Relaxed structures from a DFT study of these cases:
- Al in place of one Ru atom 1.3 Å below the Al-terminated RuAl(100) surface
- Al in place of one Ru atom 4.3 Å below the Al-terminated RuAl(100) surface

They can include metastable forms, forms that only their symmetry keeps from distorting, and reference structures, such as a clean host or a free molecule. Many lattices were held, and may come from another functional. Learned potentials proposed many of the starting structures, and made any amorphous part.

A slab (41 Al and 31 Ru atoms), relaxed in rev-vdW-DF2 with the first 24 atoms held:
72
Lattice="8.4615 0 0 0 8.4615 0 0 0 25.5" pbc="T T F"
Al 0 0 5.5
Al 4.231 0 5.5
Al 2.115 2.115 5.5
Al 6.346 2.115 5.5
Al 0 4.231 5.5
Al 4.231 4.231 5.5
Al 2.115 6.346 5.5
Al 6.346 6.346 5.5
Ru 2.115 0 6.996
Ru 6.346 0 6.996
Ru 0 2.115 6.996
Ru 4.231 2.115 6.996
Ru 2.115 4.231 6.996
Ru 6.346 4.231 6.996
Ru 0 6.346 6.996
Ru 4.231 6.346 6.996
Al 0 0 8.492
Al 4.231 0 8.492
Al 2.115 2.115 8.492
Al 6.346 2.115 8.492
Al 0 4.231 8.492
Al 4.231 4.231 8.492
Al 2.115 6.346 8.492
Al 6.346 6.346 8.492
Ru 2.115 0 9.979
Ru 6.346 0 9.99
Ru 0.001 2.115 9.99
Ru 4.23 2.115 9.99
Ru 2.115 4.231 9.99
Ru 6.346 4.231 9.978
Ru 0.001 6.347 9.99
Ru 4.23 6.347 9.99
Al 0.028 0 11.476
Al 4.203 0 11.476
Al 2.116 2.088 11.476
Al 6.346 2.139 11.478
Al 4.254 4.231 11.478
Al 8.438 4.231 11.478
Al 6.346 6.323 11.478
Al 2.115 6.374 11.476
Ru 6.347 0 12.906
Ru 2.116 4.23 12.906
Ru 0.001 2.114 12.989
Ru 4.23 2.115 12.989
Ru 6.346 4.231 13.011
Ru 0.001 6.347 12.989
Ru 4.23 6.347 12.989
Ru 2.116 0 13.098
Al 4.369 0 14.386
Al 8.324 0 14.386
Al 6.347 2.095 14.445
Al 2.116 2.253 14.386
Al 0.02 4.23 14.445
Al 4.211 4.231 14.445
Al 2.115 6.208 14.386
Al 6.346 6.366 14.445
Al 2.116 0 15.742
Ru 6.347 4.23 16.007
Ru 6.347 0 16.053
Ru 0.083 2.032 16.056
Ru 4.149 2.033 16.055
Ru 2.116 4.23 16.053
Ru 0.083 6.429 16.055
Ru 4.148 6.429 16.055
Al 6.346 2.124 17.251
Al 4.24 4.231 17.251
Al 8.453 4.231 17.251
Al 6.346 6.337 17.251
Al 4.268 0 17.424
Al 8.426 0 17.424
Al 2.116 2.152 17.424
Al 2.116 6.309 17.424

A slab (41 Al and 31 Ru atoms), relaxed in rev-vdW-DF2 with the first 24 atoms held:
72
Lattice="8.4615 0 0 0 8.4615 0 0 0 25.5" pbc="T T F"
Al 0 0 5.5
Al 4.231 0 5.5
Al 2.115 2.115 5.5
Al 6.346 2.115 5.5
Al 0 4.231 5.5
Al 4.231 4.231 5.5
Al 2.115 6.346 5.5
Al 6.346 6.346 5.5
Ru 2.115 0 6.996
Ru 6.346 0 6.996
Ru 0 2.115 6.996
Ru 4.231 2.115 6.996
Ru 2.115 4.231 6.996
Ru 6.346 4.231 6.996
Ru 0 6.346 6.996
Ru 4.231 6.346 6.996
Al 0 0 8.492
Al 4.231 0 8.492
Al 2.115 2.115 8.492
Al 6.346 2.115 8.492
Al 0 4.231 8.492
Al 4.231 4.231 8.492
Al 2.115 6.346 8.492
Al 6.346 6.346 8.492
Ru 0 2.115 9.95
Ru 4.231 6.346 9.95
Ru 2.117 0.002 9.993
Ru 6.344 0.002 9.993
Ru 4.231 2.115 9.997
Ru 2.117 4.229 9.993
Ru 6.345 4.229 9.993
Ru 0 6.346 10.09
Al 0 0.101 11.423
Al 0 4.129 11.423
Al 2.217 6.346 11.423
Al 6.245 6.346 11.423
Al 4.231 0.007 11.503
Al 2.122 2.115 11.503
Al 6.339 2.116 11.503
Al 4.231 4.224 11.503
Ru 0 2.115 12.985
Ru 4.231 2.116 13
Ru 2.048 4.298 12.997
Ru 6.413 4.298 12.997
Al 0 6.346 12.988
Ru 4.231 6.346 12.985
Ru 2.048 8.394 12.997
Ru 6.413 8.395 12.997
Al 4.231 0.001 14.467
Al 0 0.126 14.534
Al 2.116 2.115 14.467
Al 6.345 2.115 14.467
Al 0 4.105 14.534
Al 4.231 4.23 14.467
Al 2.241 6.346 14.534
Al 6.22 6.346 14.534
Ru 0 6.346 15.843
Ru 4.231 2.116 16.037
Ru 0 2.116 16.107
Ru 2.109 4.238 16.058
Ru 6.353 4.238 16.059
Ru 4.231 6.347 16.107
Ru 2.109 8.455 16.058
Ru 6.353 8.455 16.058
Al 4.231 0.01 17.309
Al 2.125 2.116 17.309
Al 6.336 2.116 17.309
Al 4.231 4.222 17.309
Al 0 4.276 17.302
Al 2.071 6.346 17.302
Al 6.391 6.346 17.302
Al 0 8.417 17.302
